Relaxed point defects in Te9Bi7Y8 (P-4m2)

Each is one defect in a periodic cell, named by the atoms that it adds and removes. Nearby atoms may have rearranged, and its site needn't be the most stable one. Unless it was free, the lattice is the bulk crystal's, which may come from another functional.

One interstitial H atom (Bi14HTe18Y16), relaxed in r2SCAN with the lattice free:
49
Lattice="-8.752 -8.8414 0 8.752 0 -9.3106 17.5039 -17.683 -18.6212" pbc="T T T"
Bi 19.696 -24.3 -27.925
Te 15.268 -22.092 -22.086
Te 19.657 -17.695 -22.109
Te 19.734 -13.251 -22.086
Y 13.125 -24.451 -21.343
Y 13.125 -19.734 -21.343
Y 17.494 -19.904 -21.233
Y 17.508 -15.439 -21.233
Bi 13.125 -22.092 -18.891
Bi 8.753 -22.092 -18.61
Bi 10.944 -19.884 -18.614
Bi 15.306 -19.884 -18.614
Te 8.749 -17.672 -18.585
Bi 13.125 -17.673 -18.639
Bi 15.31 -15.451 -18.613
Bi 13.125 -13.251 -18.603
Bi 15.31 -11.051 -18.613
Y 6.562 -22.092 -15.975
Y 6.575 -17.675 -15.997
Y 10.923 -17.668 -15.997
Y 10.936 -13.251 -15.975
Te 13.125 -15.485 -15.16
Te 13.125 -11.017 -15.16
Te 8.746 -19.889 -15.124
Te 8.753 -15.454 -15.124
Te 8.753 -11.047 -15.124
Te 13.125 -6.66 -15.11
Te 6.593 -17.648 -12.799
Te 6.566 -13.251 -12.796
Te 6.593 -8.853 -12.799
Te 10.905 -8.807 -12.799
Y 4.373 -15.444 -11.93
Y 4.373 -11.057 -11.93
Y 8.756 -11.062 -11.922
Y 8.742 -6.598 -11.922
Bi 2.188 -15.451 -9.303
Bi -0.006 -13.251 -9.299
Bi 2.188 -11.05 -9.303
Te -0.003 -8.83 -9.274
Bi 4.373 -8.829 -9.328
Bi 6.554 -6.617 -9.304
H 4.373 -4.409 -7.641
Y -2.221 -13.251 -6.663
Y -2.177 -8.827 -6.687
Y 2.171 -8.833 -6.687
Y 2.216 -4.409 -6.663
Te -0.006 -6.613 -5.813
Te 4.373 -2.159 -5.8
Te 2.181 -4.409 -3.485
